Relaxed point defects in ScMgReN4 (Imma)

Each is one defect in a periodic cell, named by the atoms that it adds and removes. Nearby atoms may have rearranged, and its site needn't be the most stable one. Unless it was free, the lattice is the bulk crystal's, which may come from another functional.

Ga in place of one Mg atom (GaMg25N104Re26Sc26, charge +1), relaxed in r2SCAN:
182
Lattice="-3.0443 -3.1097 12.993 -9.133 9.3292 4.331 -6.0886 -12.439 0" pbc="T T T"
Re -3.043 -4.665 1.084
N -9.131 -9.389 2.126
N -9.131 -6.152 2.12
N -3.042 -3.171 2.124
N -3.042 0.061 2.126
N -6.082 -9.397 2.221
Mg -7.61 -7.774 2.167
Mg -4.564 -7.772 2.162
N -6.087 -6.164 2.212
N -6.091 -3.175 2.21
Mg -4.567 -1.558 2.166
Mg -1.521 -1.553 2.168
N -6.091 0.061 2.205
Re -12.178 -4.663 3.248
Re -6.092 1.555 3.244
Re -6.079 -10.884 3.263
Re -6.087 -4.669 3.251
N -7.573 -10.883 4.313
Sc -9.145 -9.328 4.331
N -10.682 -7.772 4.339
N -7.573 -7.785 4.349
N -4.607 -7.779 4.346
Sc -9.133 -6.217 4.329
N -13.672 -4.662 4.321
N -10.683 -4.664 4.322
N -7.582 -4.668 4.324
N -4.59 -4.669 4.327
Sc -9.131 -3.109 4.329
Sc -3.046 -3.109 4.332
N -13.672 -1.554 4.338
N -10.685 -1.553 4.342
N -7.583 -1.554 4.336
N -4.593 -1.556 4.339
Sc -9.132 0 4.332
Sc -3.057 -0.001 4.331
N -10.683 1.555 4.324
N -7.585 1.556 4.32
N -4.598 1.555 4.322
Sc -9.133 3.111 4.335
N -10.682 4.664 4.341
N -7.584 4.664 4.337
Sc -9.133 6.22 4.331
N -1.483 -1.542 4.35
Re -6.083 -7.801 5.421
Re -12.18 -1.553 5.414
Re -6.09 -1.557 5.413
Re -6.09 4.666 5.412
Mg -7.616 -10.884 6.503
N -9.126 -9.269 6.537
N -6.047 -9.334 6.46
N -12.179 -6.278 6.454
N -9.132 -6.282 6.539
N -6.087 -6.307 6.452
Mg -13.698 -4.664 6.492
Mg -10.655 -4.664 6.494
Mg -7.61 -4.667 6.495
Mg -4.568 -4.67 6.496
N -6.089 -3.052 6.451
N -3.043 -3.052 6.54
N -12.184 -3.046 6.457
N -9.132 -3.048 6.538
N -12.184 -0.061 6.458
N -9.131 -0.059 6.538
N -6.088 -0.063 6.452
N -3.037 -0.06 6.536
Mg -10.653 1.557 6.497
Mg -7.609 1.557 6.496
Mg -4.567 1.555 6.497
N -12.177 3.169 6.455
N -9.132 3.177 6.545
N -6.088 3.174 6.453
N -9.131 6.164 6.543
N -15.215 -3.04 6.551
Re -9.132 -7.775 7.577
Re -9.129 -1.554 7.575
Re -3.043 -1.555 7.575
Re -9.132 4.671 7.584
N -10.626 -1.553 8.65
N -10.627 -10.883 8.669
N -7.64 -10.884 8.674
Sc -6.106 -9.333 8.667
N -10.627 -7.772 8.654
N -7.635 -7.775 8.65
Sc -12.172 -6.223 8.654
Sc -6.094 -6.215 8.669
N -13.741 -4.659 8.678
N -10.63 -4.663 8.673
N -7.639 -4.665 8.67
N -4.541 -4.67 8.666
Sc -12.157 -3.105 8.652
Sc -6.087 -3.108 8.66
N -13.718 -1.555 8.726
N -7.639 -1.554 8.654
N -4.535 -1.553 8.651
Sc -12.16 -0.002 8.656
Sc -6.088 0.001 8.662
N -10.631 1.555 8.675
N -7.642 1.555 8.673
Sc -12.171 3.115 8.655
Sc -6.09 3.109 8.664
N -10.628 4.668 8.659
N -7.636 4.672 8.659
Re -9.136 -10.884 9.748
Re -9.134 -4.663 9.746
Re -9.134 1.556 9.749
Re -15.215 -4.636 9.753
N -9.134 -12.379 10.786
N -9.134 -9.39 10.785
Mg -13.699 -7.768 10.828
Mg -10.655 -7.771 10.828
Mg -7.611 -7.775 10.829
N -9.134 -6.156 10.784
N -15.218 -6.131 10.783
N -9.139 -3.169 10.787
N -3.045 -3.176 10.78
N -15.179 -3.102 10.793
Ga -13.698 -1.563 10.828
Mg -10.649 -1.554 10.82
Mg -7.609 -1.554 10.827
Mg -4.568 -1.555 10.828
N -9.14 0.061 10.788
N -9.134 3.052 10.784
Mg -10.655 4.665 10.828
N -12.177 -9.386 10.873
N -6.081 -9.393 10.866
N -6.088 -6.16 10.87
N -12.179 -6.131 10.872
N -6.089 -3.173 10.871
N -12.219 -3.102 10.861
N -12.219 -0.006 10.863
N -6.089 0.065 10.872
N -12.18 3.023 10.872
Re -12.176 -10.881 11.911
Re -6.088 -4.666 11.911
Re -12.183 -4.636 11.902
Re -12.184 1.528 11.903
N -13.682 -1.556 12.93
Sc -9.134 -12.438 12.991
N -10.682 -10.885 12.988
N -7.581 -10.884 12.983
Sc -9.134 -9.329 12.996
N -13.675 -7.768 12.997
N -10.684 -7.77 13
N -7.582 -7.774 13.002
Sc -15.228 -6.223 13
Sc -9.132 -6.221 12.995
N -16.768 -4.664 12.98
N -13.657 -4.658 12.977
N -10.693 -4.652 12.974
N -7.584 -4.666 12.985
N -4.594 -4.663 12.987
Sc -15.242 -3.106 13.002
Sc -9.121 -3.11 12.993
Sc -3.044 -3.11 12.989
N -10.693 -1.554 13.011
N -7.579 -1.555 13.001
N -4.592 -1.555 13.004
Sc -9.121 0.002 12.992
N -10.694 1.543 12.974
N -13.659 1.551 12.978
N -7.584 1.557 12.985
Sc -9.132 3.11 12.993
N -10.682 4.663 12.996
Re -12.179 -7.768 14.073
Re -12.187 -1.555 14.061
Re -6.085 -1.554 14.079
Re -12.178 4.66 14.071
N -12.179 -6.273 15.112
N -12.184 -3.042 15.103
N -12.184 -0.069 15.104
N -12.179 3.166 15.111
Mg -13.699 -10.88 15.158
N -15.221 -6.278 15.2
Mg -16.746 -4.667 15.158
Mg -13.701 -4.665 15.163
Mg -10.655 -4.664 15.157
N -15.215 -3.048 15.198
N -9.135 -0.06 15.198
Mg -13.701 1.556 15.163
Mg -10.656 1.554 15.156
N -9.135 3.172 15.2
Re -15.219 -1.555 16.24

Ga in place of one Mg atom (GaMg25N104Re26Sc26, charge -1), relaxed in r2SCAN:
182
Lattice="-3.0443 -3.1097 12.993 -9.133 9.3292 4.331 -6.0886 -12.439 0" pbc="T T T"
Sc -0.003 0.001 0.001
Re -3.045 -4.665 1.082
N -9.135 -9.389 2.115
N -9.138 -6.16 2.123
N -3.046 -3.17 2.121
N -3.046 0.061 2.116
N -6.093 -9.381 2.2
Mg -7.613 -7.773 2.161
Mg -4.571 -7.772 2.168
N -6.091 -6.152 2.206
N -6.084 -3.168 2.206
Mg -7.61 -1.556 2.169
Mg -4.566 -1.552 2.164
Mg -1.524 -1.556 2.162
N -6.088 0.059 2.214
Mg -4.568 4.662 2.166
Re -6.093 -10.884 3.229
Re -12.178 -4.664 3.248
Re -6.091 -4.662 3.248
Re -6.09 1.554 3.251
N -7.593 -10.883 4.322
Sc -9.126 -9.335 4.327
N -10.683 -7.776 4.339
N -7.583 -7.772 4.329
N -4.59 -7.772 4.343
Sc -9.134 -6.223 4.332
N -13.671 -4.663 4.323
N -10.685 -4.665 4.324
N -7.585 -4.663 4.322
N -4.597 -4.664 4.323
Sc -9.135 -3.11 4.334
Sc -3.044 -3.108 4.331
N -13.672 -1.554 4.337
N -10.683 -1.556 4.342
N -7.583 -1.558 4.341
N -4.594 -1.554 4.338
N -1.493 -1.555 4.329
Sc -9.132 -0.002 4.331
Sc -3.037 0.007 4.326
N -10.684 1.554 4.323
N -7.583 1.554 4.329
N -4.595 1.555 4.325
Sc -9.131 3.109 4.329
N -10.684 4.665 4.337
N -7.583 4.666 4.342
Sc -9.133 6.22 4.331
Re -6.097 -7.769 5.414
Re -12.18 -1.554 5.415
Re -6.087 -1.555 5.415
Re -6.088 4.667 5.416
Mg -7.605 -10.883 6.49
N -9.133 -9.268 6.54
N -6.077 -9.29 6.456
N -12.177 -6.275 6.454
N -9.135 -6.278 6.539
N -6.087 -6.274 6.451
Mg -13.704 -4.668 6.501
Mg -10.657 -4.662 6.499
Mg -7.61 -4.665 6.495
Mg -4.567 -4.665 6.496
N -15.226 -3.059 6.532
N -9.134 -3.053 6.54
N -6.088 -3.051 6.453
N -12.183 -3.047 6.457
N -3.046 -3.048 6.539
N -12.182 -0.061 6.456
N -9.134 -0.057 6.541
N -6.088 -0.06 6.454
N -3.045 -0.061 6.54
Mg -10.657 1.552 6.498
Mg -7.611 1.555 6.497
Mg -4.566 1.556 6.496
N -12.178 3.17 6.452
N -9.134 3.168 6.54
N -6.089 3.171 6.455
N -9.136 6.153 6.538
Re -9.135 -7.773 7.578
Re -9.13 -1.555 7.578
Re -3.046 -1.554 7.578
Re -9.138 4.662 7.582
Sc -6.079 -9.333 8.646
N -7.639 -7.774 8.65
N -10.632 -10.882 8.667
N -7.645 -10.884 8.671
Sc -12.177 -9.326 8.66
N -10.629 -7.771 8.654
Sc -12.182 -6.212 8.665
Sc -6.086 -6.226 8.658
N -13.726 -4.666 8.674
N -10.627 -4.665 8.673
N -7.637 -4.667 8.667
N -4.536 -4.665 8.668
Sc -12.183 -3.106 8.671
Sc -6.089 -3.112 8.663
N -13.732 -1.555 8.68
N -10.621 -1.554 8.651
N -7.634 -1.555 8.655
N -4.54 -1.554 8.655
Sc -12.187 -0.002 8.674
Sc -6.089 0.001 8.662
N -10.628 1.555 8.673
N -7.637 1.556 8.669
Sc -12.183 3.104 8.666
N -10.632 4.662 8.656
N -7.642 4.665 8.656
Re -9.136 -10.883 9.745
Re -15.23 -4.669 9.747
Re -9.13 -4.665 9.744
Re -9.132 1.555 9.744
N -9.132 -12.381 10.781
N -9.133 -9.385 10.783
Mg -13.7 -7.774 10.827
Mg -10.655 -7.773 10.826
Mg -7.609 -7.778 10.823
N -15.219 -6.167 10.782
N -9.131 -6.16 10.783
N -9.133 -3.171 10.782
N -3.043 -3.168 10.784
N -15.21 -3.146 10.79
Ga -13.695 -1.566 10.83
Mg -10.661 -1.555 10.832
Mg -7.612 -1.556 10.826
Mg -4.566 -1.555 10.826
N -9.133 0.062 10.783
N -9.133 3.049 10.785
Mg -10.656 4.665 10.827
N -12.179 -9.387 10.869
N -6.083 -9.392 10.865
N -12.179 -6.163 10.873
N -6.089 -6.163 10.869
N -6.089 -3.171 10.868
N -12.194 -3.142 10.864
N -12.191 0.035 10.866
N -6.089 0.061 10.869
N -12.18 3.056 10.872
Re -12.18 -10.882 11.908
Re -12.171 -4.667 11.907
Re -6.09 -4.667 11.907
Re -12.17 1.559 11.907
Sc -9.134 -12.437 12.992
N -10.684 -10.881 12.982
N -7.585 -10.882 12.981
Sc -9.131 -9.328 12.989
N -13.67 -7.774 12.999
N -10.681 -7.775 13
N -7.582 -7.773 12.998
Sc -15.217 -6.213 12.988
Sc -9.133 -6.215 12.991
N -16.772 -4.665 12.982
N -13.674 -4.666 12.979
N -10.686 -4.665 12.992
N -7.583 -4.662 12.984
N -4.594 -4.665 12.982
Sc -15.216 -3.106 12.982
Sc -9.141 -3.103 12.996
N -13.667 -1.557 12.98
N -10.673 -1.556 13.001
N -7.583 -1.555 12.997
N -4.595 -1.554 12.994
Sc -9.142 -0.007 12.996
N -13.673 1.557 12.98
N -10.685 1.556 12.993
N -7.584 1.555 12.985
Sc -9.134 3.109 12.992
N -10.679 4.667 12.998
Re -12.176 -7.776 14.074
Re -12.172 -1.555 14.097
Re -6.088 -1.554 14.07
Re -12.173 4.668 14.073
N -12.176 -6.285 15.116
N -12.173 -3.059 15.125
N -12.174 -0.049 15.123
N -12.175 3.177 15.116
N -15.221 -6.279 15.202
Mg -16.743 -4.662 15.156
Mg -13.696 -4.666 15.155
N -15.218 -3.049 15.198
N -9.132 -0.06 15.207
Mg -13.696 1.558 15.153
Mg -10.654 1.556 15.162
N -9.132 3.171 15.202
Re -15.22 -1.555 16.239

Ga in place of one Mg atom (GaMg25N104Re26Sc26, atomic moments summing to 0.9 μB), relaxed in r2SCAN:
182
Lattice="-3.0443 -3.1097 12.993 -9.133 9.3292 4.331 -6.0886 -12.439 0" pbc="T T T"
Sc -0.001 0 0
Re -3.045 -4.665 1.083
N -9.132 -9.39 2.121
N -9.134 -6.157 2.122
N -3.044 -3.171 2.122
N -3.043 0.061 2.121
N -6.087 -9.389 2.212
Mg -7.611 -7.774 2.165
Mg -4.569 -7.772 2.163
N -6.09 -6.158 2.209
N -6.087 -3.171 2.207
Mg -7.61 -1.555 2.166
Mg -4.566 -1.554 2.164
Mg -1.522 -1.554 2.164
N -6.089 0.06 2.209
Mg -4.567 4.664 2.166
Re -6.084 -10.884 3.246
Re -12.176 -4.664 3.248
Re -6.089 -4.664 3.25
Re -6.09 1.554 3.248
N -7.582 -10.882 4.317
Sc -9.135 -9.331 4.329
N -10.682 -7.775 4.34
N -7.575 -7.78 4.339
N -4.598 -7.776 4.344
Sc -9.133 -6.222 4.33
N -13.672 -4.663 4.321
N -10.683 -4.665 4.323
N -7.584 -4.667 4.323
N -4.594 -4.666 4.325
Sc -9.132 -3.11 4.331
Sc -3.044 -3.108 4.33
N -13.672 -1.554 4.339
N -10.684 -1.555 4.343
N -7.582 -1.556 4.338
N -4.593 -1.555 4.338
N -1.487 -1.548 4.34
Sc -9.131 -0.001 4.331
Sc -3.046 0.003 4.329
N -10.683 1.554 4.323
N -7.584 1.555 4.323
N -4.596 1.555 4.324
Sc -9.132 3.11 4.331
N -10.683 4.664 4.341
N -7.583 4.665 4.34
Sc -9.133 6.22 4.331
Re -6.088 -7.789 5.419
Re -12.181 -1.554 5.414
Re -6.088 -1.556 5.413
Re -6.089 4.666 5.415
Mg -7.611 -10.884 6.498
N -9.128 -9.267 6.539
N -6.06 -9.315 6.461
N -12.179 -6.277 6.455
N -9.132 -6.281 6.539
N -6.086 -6.291 6.451
Mg -13.703 -4.666 6.495
Mg -10.656 -4.664 6.497
Mg -7.609 -4.667 6.495
Mg -4.566 -4.667 6.496
N -9.132 -3.052 6.539
N -6.088 -3.051 6.453
N -15.22 -3.05 6.543
N -12.184 -3.048 6.456
N -3.043 -3.049 6.539
N -12.183 -0.061 6.456
N -9.132 -0.059 6.539
N -6.088 -0.062 6.453
N -3.04 -0.062 6.538
Mg -10.655 1.554 6.497
Mg -7.61 1.555 6.496
Mg -4.565 1.555 6.497
N -12.179 3.169 6.454
N -9.133 3.172 6.541
N -6.089 3.172 6.454
N -9.134 6.157 6.541
Re -9.135 -7.773 7.58
Re -9.131 -1.555 7.577
Re -3.045 -1.556 7.579
Re -9.134 4.665 7.583
N -10.625 -1.554 8.649
N -10.629 -10.883 8.669
N -7.642 -10.884 8.674
Sc -6.094 -9.332 8.662
N -10.628 -7.773 8.655
N -7.637 -7.774 8.651
Sc -12.178 -6.22 8.661
Sc -6.089 -6.219 8.662
N -13.732 -4.662 8.675
N -10.63 -4.665 8.673
N -7.638 -4.666 8.668
N -4.538 -4.667 8.667
Sc -12.17 -3.106 8.661
Sc -6.088 -3.11 8.661
N -13.723 -1.554 8.706
N -7.637 -1.555 8.654
N -4.538 -1.554 8.653
Sc -12.172 -0.003 8.662
Sc -6.088 0.001 8.662
N -10.63 1.556 8.673
N -7.64 1.555 8.67
Sc -12.177 3.112 8.661
Sc -6.09 3.111 8.662
N -10.629 4.666 8.657
N -7.64 4.667 8.658
Re -9.136 -10.883 9.747
Re -9.131 -4.665 9.743
Re -9.133 1.556 9.744
Re -15.221 -4.651 9.751
N -9.134 -12.38 10.785
N -9.134 -9.387 10.785
Mg -13.7 -7.772 10.828
Mg -10.657 -7.772 10.828
Mg -7.61 -7.775 10.827
N -9.134 -6.158 10.784
N -15.219 -6.149 10.783
N -9.138 -3.171 10.784
N -3.044 -3.172 10.783
N -15.194 -3.122 10.792
Ga -13.699 -1.559 10.829
Mg -10.655 -1.555 10.826
Mg -7.612 -1.555 10.827
Mg -4.567 -1.555 10.828
N -9.138 0.062 10.785
N -9.134 3.049 10.784
Mg -10.655 4.665 10.827
N -12.178 -9.387 10.871
N -6.083 -9.39 10.868
N -6.088 -6.161 10.868
N -12.18 -6.148 10.873
N -6.089 -3.172 10.87
N -12.206 -3.123 10.863
N -12.206 0.014 10.863
N -6.09 0.062 10.871
N -12.18 3.04 10.872
Re -12.178 -10.882 11.91
Re -12.178 -4.65 11.905
Re -6.088 -4.667 11.909
Re -12.177 1.542 11.904
Sc -9.135 -12.438 12.993
N -10.684 -10.883 12.985
N -7.583 -10.884 12.981
Sc -9.134 -9.329 12.993
N -13.671 -7.772 12.999
N -10.682 -7.772 13.001
N -7.583 -7.774 13
Sc -15.222 -6.221 12.994
Sc -9.133 -6.217 12.992
N -16.769 -4.666 12.982
N -13.667 -4.663 12.979
N -10.69 -4.659 12.983
N -7.584 -4.664 12.983
N -4.594 -4.665 12.984
Sc -15.229 -3.106 12.994
Sc -9.131 -3.108 12.994
N -13.677 -1.555 12.951
N -10.684 -1.556 13.007
N -7.581 -1.555 12.999
N -4.593 -1.555 13
Sc -9.131 -0.002 12.995
N -10.69 1.549 12.984
N -13.667 1.553 12.979
N -7.584 1.556 12.985
Sc -9.133 3.109 12.993
N -10.681 4.663 12.998
Re -12.177 -7.773 14.073
Re -12.182 -1.555 14.078
Re -6.087 -1.555 14.075
Re -12.176 4.665 14.072
N -12.176 -6.28 15.114
N -12.179 -3.051 15.113
N -12.179 -0.059 15.112
N -12.176 3.172 15.113
N -15.22 -6.279 15.201
Mg -16.744 -4.664 15.158
Mg -13.697 -4.666 15.161
N -15.217 -3.049 15.199
N -9.133 -0.061 15.202
Mg -13.697 1.557 15.159
Mg -10.655 1.555 15.16
N -9.133 3.171 15.202
Re -15.219 -1.555 16.24

Ga in place of one Mg atom (GaMg11N48Re12Sc12, charge +1), loosely relaxed in HSE06:
84
Lattice="6.0886 0 8.662 6.0886 0 -8.662 3.0443 9.3292 4.331" pbc="T T T"
N 6.094 0.079 -6.441
Re 6.091 1.554 -5.403
N 4.604 1.555 -4.361
N 7.585 1.554 -4.277
N 7.567 4.664 -4.312
Re 6.094 4.643 -3.248
Ga 7.612 1.544 -2.167
Mg 4.562 1.553 -2.161
N 6.129 3.121 -2.21
N 6.089 6.121 -2.217
Mg 7.61 7.773 -2.167
N 9.09 3.121 -2.123
N 9.131 6.121 -2.119
Re 9.125 4.644 -1.086
N 7.634 1.554 -0.057
Sc 6.07 0.005 0.004
N 1.55 1.554 0.012
N 4.53 1.555 0.022
N 10.616 1.554 0.027
Sc 6.074 3.106 -0.002
N 4.537 4.665 -0.021
N 7.653 4.665 -0.022
N 10.615 4.657 -0.021
Sc 6.081 6.226 0.004
N 7.65 7.781 0.019
N 10.61 7.775 0.02
Re 3.038 1.554 1.085
Re 9.129 1.554 1.069
Re 9.139 7.795 1.083
N 3.034 0.075 2.123
N 9.126 0.079 2.107
N 3.033 3.033 2.123
N 9.126 3.029 2.107
N 3.039 6.293 2.119
N 9.133 6.317 2.115
N 9.174 9.319 2.122
N 6.097 0.075 2.205
N 6.098 3.033 2.204
N 12.183 3.029 2.221
Mg 4.566 4.661 2.164
Mg 7.606 4.667 2.166
Mg 10.654 4.665 2.164
N 6.091 6.293 2.21
N 12.175 6.318 2.214
N 6.096 9.251 2.207
N 12.135 9.32 2.205
Re 6.093 1.555 3.242
Re 6.088 7.773 3.245
Re 12.17 7.796 3.244
Sc 3.061 0.005 4.324
N 4.6 1.556 4.306
N 7.581 1.555 4.315
Sc 3.056 3.106 4.328
Sc 9.123 3.112 4.329
N 4.594 4.665 4.349
N 7.582 4.665 4.345
N 10.693 4.658 4.349
Sc 3.051 6.225 4.325
Sc 9.125 6.214 4.333
N 4.594 7.773 4.313
N 7.582 7.773 4.31
N 10.699 7.777 4.307
N 13.658 7.781 4.309
Sc 3.053 9.327 4.33
Re 6.088 4.665 5.413
N 6.084 6.144 6.449
Mg 4.569 1.555 6.487
Mg 7.61 1.554 6.495
N 6.079 3.186 6.452
N 9.141 3.186 6.539
N 9.137 6.144 6.539
Mg 4.568 7.771 6.493
Mg 7.61 7.771 6.495
Mg 10.651 7.77 6.497
Re 9.133 4.665 7.576
N 7.639 4.667 8.644
Sc 6.098 3.112 8.661
Sc 6.094 6.213 8.656
N 7.638 7.773 8.679
N 10.626 7.772 8.676
Sc 12.166 9.327 8.659
Re 9.132 7.773 9.744
Mg 7.613 4.668 10.823
N 9.123 9.251 10.782

Ga in place of one Mg atom (GaMg11N48Re12Sc12, atomic moments summing to 0.9 μB), relaxed in HSE06:
84
Lattice="6.0886 0 8.662 6.0886 0 -8.662 3.0443 9.3292 4.331" pbc="T T T"
N 6.093 0.071 -6.446
Re 6.091 1.554 -5.415
N 4.588 1.555 -4.358
N 7.592 1.554 -4.299
N 7.58 4.659 -4.309
Sc 9.13 6.217 -4.33
Re 6.086 4.657 -3.249
Ga 7.611 1.549 -2.167
Mg 4.568 1.554 -2.17
Mg 10.652 1.555 -2.165
N 6.112 3.143 -2.212
N 6.09 6.14 -2.219
Mg 7.61 7.779 -2.167
Mg 10.652 7.773 -2.164
N 9.107 3.142 -2.122
N 9.13 6.139 -2.117
Re 9.133 4.657 -1.086
Sc 0.001 0.001 0
Sc 6.081 0.004 -0.006
N 1.552 1.554 0.009
N 4.527 1.555 0.017
N 7.628 1.554 -0.035
N 10.632 1.554 0.024
Sc 6.083 3.106 -0.009
N 4.536 4.667 -0.019
N 7.64 4.66 -0.025
N 10.617 4.66 -0.013
Sc 6.09 6.218 -0.004
Sc 12.173 6.22 0.001
N 7.647 7.778 0.011
N 10.624 7.778 0.022
Re 3.039 1.554 1.084
Re 9.13 1.553 1.081
Re 9.131 7.781 1.083
N 3.038 0.074 2.122
N 9.127 0.071 2.113
N 3.038 3.034 2.121
N 9.127 3.037 2.111
N 3.04 6.292 2.119
N 9.134 6.299 2.113
N 9.157 9.297 2.12
N 6.093 0.074 2.206
N 6.094 3.034 2.205
N 12.182 3.038 2.215
Mg 4.565 4.663 2.164
Mg 7.612 4.665 2.161
Mg 10.654 4.659 2.164
Mg 13.697 4.665 2.167
N 6.09 6.292 2.21
N 12.174 6.299 2.216
N 6.091 9.25 2.208
N 12.151 9.297 2.208
Re 6.092 1.555 3.243
Re 6.086 7.772 3.246
Re 12.178 7.782 3.245
Sc 3.05 0.004 4.334
Sc 9.13 0.001 4.328
N 4.604 1.555 4.31
N 7.579 1.555 4.318
Sc 3.048 3.106 4.336
Sc 9.13 3.108 4.328
N 4.596 4.666 4.347
N 7.581 4.667 4.345
N 10.691 4.661 4.34
Sc 9.135 6.221 4.326
N 4.595 7.771 4.313
N 7.58 7.771 4.312
N 10.684 7.78 4.305
N 13.661 7.778 4.318
Re 6.089 4.666 5.412
N 6.085 6.146 6.449
Mg 7.61 1.554 6.495
N 6.084 3.187 6.451
N 9.136 3.188 6.54
N 9.135 6.146 6.54
Mg 7.61 7.772 6.495
Mg 10.656 7.773 6.492
Re 9.131 4.667 7.577
N 7.64 4.668 8.644
Sc 6.09 3.108 8.662
N 7.639 7.771 8.678
N 10.625 7.77 8.677
Re 9.134 7.772 9.743
N 9.128 9.25 10.781

Ga in place of one Mg atom (GaMg11N48Re12Sc12, charge -1), relaxed in HSE06:
84
Lattice="6.0886 0 8.662 6.0886 0 -8.662 3.0443 9.3292 4.331" pbc="T T T"
N 6.099 0.064 -6.457
Re 6.094 1.554 -5.435
N 4.585 1.555 -4.358
Sc 3.057 0.003 -4.333
Sc 9.137 0.002 -4.322
N 7.598 1.553 -4.343
Sc 9.133 3.106 -4.317
N 7.607 4.656 -4.312
Sc 9.13 6.207 -4.325
Re 6.084 4.678 -3.258
Ga 7.623 1.542 -2.168
Mg 4.583 1.555 -2.182
Mg 10.654 1.554 -2.16
N 6.098 3.177 -2.221
N 6.098 6.162 -2.227
Mg 7.619 7.784 -2.17
N 9.137 3.17 -2.122
N 9.14 6.16 -2.116
Re 9.152 4.675 -1.086
Sc 6.098 0.004 -0.022
N 1.561 1.554 0.005
N 4.533 1.555 0.008
N 7.64 1.553 0.008
N 10.653 1.554 0.016
Sc 6.105 3.105 -0.029
N 4.544 4.667 -0.02
N 7.633 4.658 -0.03
N 10.631 4.664 -0.008
Sc 6.105 6.209 -0.015
Sc 12.174 6.229 0.006
N 7.65 7.773 -0.002
N 10.649 7.78 0.019
Re 3.048 1.554 1.079
Re 9.143 1.553 1.097
Re 9.129 7.762 1.075
N 3.051 0.073 2.116
N 9.139 0.062 2.119
N 3.051 3.033 2.117
N 9.139 3.045 2.117
N 3.052 6.291 2.114
N 9.142 6.277 2.105
N 9.142 9.266 2.114
N 6.097 0.073 2.204
N 6.098 3.034 2.202
N 12.188 3.044 2.204
Mg 1.524 4.661 2.169
Mg 4.575 4.659 2.161
Mg 7.624 4.66 2.152
Mg 10.662 4.653 2.16
N 6.096 6.291 2.207
N 12.183 6.279 2.217
N 6.094 9.251 2.207
N 12.178 9.271 2.207
Re 6.101 1.554 3.239
Re 6.093 7.771 3.245
Re 12.197 7.764 3.245
N 4.617 1.555 4.311
N 7.587 1.554 4.315
Sc 9.145 3.105 4.329
N 4.606 4.667 4.341
N 7.587 4.668 4.342
N 10.692 4.665 4.327
Sc 9.151 6.23 4.314
N 4.606 7.769 4.31
N 7.587 7.77 4.311
N 10.677 7.784 4.299
N 13.675 7.774 4.323
Re 6.099 4.667 5.408
N 6.099 3.187 6.445
N 6.096 6.146 6.445
Mg 7.618 1.554 6.491
N 9.139 3.187 6.538
N 9.142 6.147 6.537
Mg 4.568 7.776 6.499
Mg 7.62 7.773 6.492
Mg 10.67 7.778 6.482
Re 9.139 4.668 7.575
N 7.651 4.669 8.64
Sc 6.09 0.004 8.655
Sc 6.09 3.105 8.654
N 7.65 7.769 8.672
N 10.631 7.769 8.673
Re 9.143 7.77 9.739
N 9.143 9.25 10.776
